Relaxed point defects in CuInO2 (R-3m)

Each is one defect in a periodic cell, named by the atoms that it adds and removes. Nearby atoms may have rearranged, and its site needn't be the most stable one. Unless it was free, the lattice is the bulk crystal's, which may come from another functional.

One interstitial H atom (Cu16HIn16O32, charge +1), loosely relaxed in r2SCAN+rVV10:
65
Lattice="6.5844 -3.8015 -5.7673 0 7.603 -5.7673 6.5844 3.8015 5.7673" pbc="T T T"
H 7.566 4.323 -10.537
O 6.86 3.956 -9.936
In 9.894 5.713 -8.629
O 6.573 1.967 -7.638
O 5.001 4.709 -7.643
O 8.224 4.748 -7.585
Cu 4.941 -0.95 -5.759
Cu 6.582 1.982 -5.795
Cu 5.02 4.718 -5.799
Cu 8.214 4.744 -5.754
Cu 1.647 4.753 -5.758
Cu 12.432 7.195 -5.791
Cu 8.294 -0.866 -5.743
Cu 11.545 4.815 -5.746
Cu 3.374 7.623 -5.735
Cu 6.569 7.609 -5.747
Cu 9.926 7.594 -5.744
O 6.589 1.908 -3.965
O 4.949 4.754 -3.968
O 4.957 -0.963 -3.929
O 8.245 -0.938 -3.918
O 3.253 1.873 -3.913
O 9.875 1.9 -3.919
O 1.643 4.779 -3.928
O 8.234 4.754 -3.931
O 11.527 4.769 -3.923
O 3.298 7.608 -3.912
O 6.585 7.599 -3.925
O 9.889 7.6 -3.921
In 3.298 -1.891 -2.869
In 4.935 0.962 -2.902
In 8.227 0.97 -2.866
In 0.011 3.8 -2.874
In 3.302 3.788 -2.912
In 6.582 3.798 -2.874
In 9.864 3.787 -2.867
In 4.951 6.642 -2.869
In 8.212 6.647 -2.861
In 6.604 -1.835 -2.824
In 1.625 0.939 -2.786
In 1.712 6.629 -2.799
In 11.446 6.61 -2.818
O 3.32 -0.007 -1.789
O 6.579 0.04 -1.803
O 9.875 0.006 -1.799
O 4.936 2.849 -1.836
O 1.655 2.88 -1.797
O 8.224 2.854 -1.802
O 11.529 2.865 -1.819
O 3.332 5.666 -1.797
O 6.58 5.692 -1.806
O 9.835 5.673 -1.794
O 4.943 8.55 -1.801
O 8.246 8.55 -1.817
Cu 4.932 2.848 -0.007
Cu 8.248 2.888 0.027
Cu 9.805 5.639 0.033
Cu 3.298 5.653 0.029
Cu 6.611 5.688 0.023
O 4.93 2.847 1.82
O 8.244 2.869 1.856
O 6.603 5.703 1.852
In 6.589 1.903 2.873
In 4.944 4.753 2.877
O 6.529 3.768 3.974

One interstitial H atom (Cu16HIn16O32, charge -1), relaxed in r2SCAN+rVV10:
65
Lattice="6.5844 -3.8015 -5.7673 0 7.603 -5.7673 6.5844 3.8015 5.7673" pbc="T T T"
O 6.569 3.787 -9.663
In 4.942 2.851 -8.611
In 8.232 2.85 -8.625
In 6.587 5.698 -8.626
In 9.878 5.699 -8.62
O 6.59 1.887 -7.561
O 8.232 4.749 -7.568
O 4.928 4.764 -7.561
Cu 4.94 -0.953 -5.767
Cu 8.23 4.75 -5.752
Cu 1.647 4.758 -5.767
Cu 6.576 7.602 -5.752
Cu 6.593 1.874 -5.741
Cu 9.868 1.871 -5.742
Cu 4.923 4.773 -5.744
Cu 11.547 4.778 -5.739
Cu 9.889 7.605 -5.747
O 4.953 -0.964 -3.945
O 8.234 -0.934 -3.886
O 3.296 1.903 -3.947
O 6.59 1.895 -3.92
O 9.873 1.895 -3.921
O 8.231 4.748 -3.931
O 1.648 4.766 -3.944
O 4.938 4.754 -3.924
O 11.526 4.754 -3.92
O 3.309 7.593 -3.897
O 6.578 7.6 -3.93
O 9.886 7.601 -3.925
In 3.295 -1.895 -2.88
In 4.934 0.943 -2.884
In 0.008 3.801 -2.879
In 3.287 3.8 -2.881
In 6.584 3.8 -2.874
In 9.879 3.8 -2.875
In 8.231 6.655 -2.886
In 8.232 0.945 -2.842
In 4.937 6.654 -2.848
O 3.296 0 -1.839
O 6.569 0.002 -1.803
O 9.896 0.004 -1.797
O 4.938 2.85 -1.822
O 11.524 2.849 -1.822
O 1.648 2.857 -1.837
O 8.232 2.857 -1.816
O 3.29 5.689 -1.795
O 6.592 5.702 -1.819
O 9.869 5.701 -1.819
O 4.954 8.565 -1.791
O 8.231 8.553 -1.824
Cu 0.175 0.072 0.018
Cu 3.1 0.098 0.017
H 1.634 0.973 0.031
Cu 1.653 2.709 0.022
Cu 4.936 2.848 0
Cu 8.231 2.852 0.005
Cu 6.587 5.699 0.002
Cu 9.872 5.699 0.002
O 4.924 2.837 1.822
O 8.231 2.844 1.824
O 6.58 5.705 1.821
In 6.582 1.905 2.884
In 4.943 4.743 2.883
In 8.231 4.751 2.877
O 6.58 3.798 3.927

One interstitial H atom (Cu16HIn16O32, atomic moments summing to 0.9 μB), relaxed in r2SCAN+rVV10:
65
Lattice="6.5844 -3.8015 -5.7673 0 7.603 -5.7673 6.5844 3.8015 5.7673" pbc="T T T"
O 6.576 3.793 -9.669
In 6.586 0 -8.644
In 4.938 2.848 -8.627
In 8.232 2.851 -8.619
In 3.293 5.703 -8.643
In 6.588 5.7 -8.624
In 9.876 5.701 -8.621
O 6.585 1.891 -7.57
O 4.934 4.754 -7.574
O 8.232 4.751 -7.567
Cu 4.938 -0.951 -5.758
Cu 3.293 1.899 -5.761
Cu 1.646 4.751 -5.757
Cu 4.936 4.756 -5.753
Cu 11.53 4.756 -5.75
Cu 6.584 7.601 -5.754
Cu 9.879 7.603 -5.751
Cu 6.585 1.892 -5.749
Cu 9.877 1.89 -5.749
Cu 8.229 4.753 -5.749
O 4.948 -0.956 -3.933
O 8.233 -0.935 -3.901
O 3.299 1.904 -3.939
O 6.586 1.899 -3.925
O 9.877 1.899 -3.926
O 1.647 4.762 -3.932
O 4.94 4.753 -3.93
O 8.231 4.751 -3.926
O 11.524 4.752 -3.927
O 3.302 7.597 -3.902
O 6.583 7.601 -3.93
O 9.88 7.602 -3.927
In 4.937 0.947 -2.874
In 11.525 0.947 -2.875
In 8.232 0.952 -2.858
In 3.293 3.801 -2.878
In 6.583 3.8 -2.872
In 9.879 3.8 -2.872
In 4.941 6.65 -2.862
In 8.231 6.653 -2.873
In 6.585 9.503 -2.878
O 3.292 -0.002 -1.833
O 6.579 0.001 -1.807
O 9.885 0.002 -1.805
O 4.938 2.848 -1.815
O 11.525 2.848 -1.814
O 1.648 2.856 -1.836
O 8.231 2.854 -1.815
O 3.295 5.693 -1.804
O 6.588 5.7 -1.815
O 9.874 5.699 -1.815
O 4.947 8.555 -1.804
O 8.231 8.552 -1.814
Cu 0.162 0.075 0.017
Cu 3.117 0.091 0.017
H 1.638 0.97 0.031
Cu 1.652 2.709 0.016
Cu 4.938 2.851 0.009
Cu 8.23 2.851 0.007
Cu 6.583 5.701 0.007
O 4.93 2.844 1.834
O 8.231 2.844 1.828
O 6.578 5.706 1.828
In 8.231 4.752 2.87
O 6.584 3.797 3.933
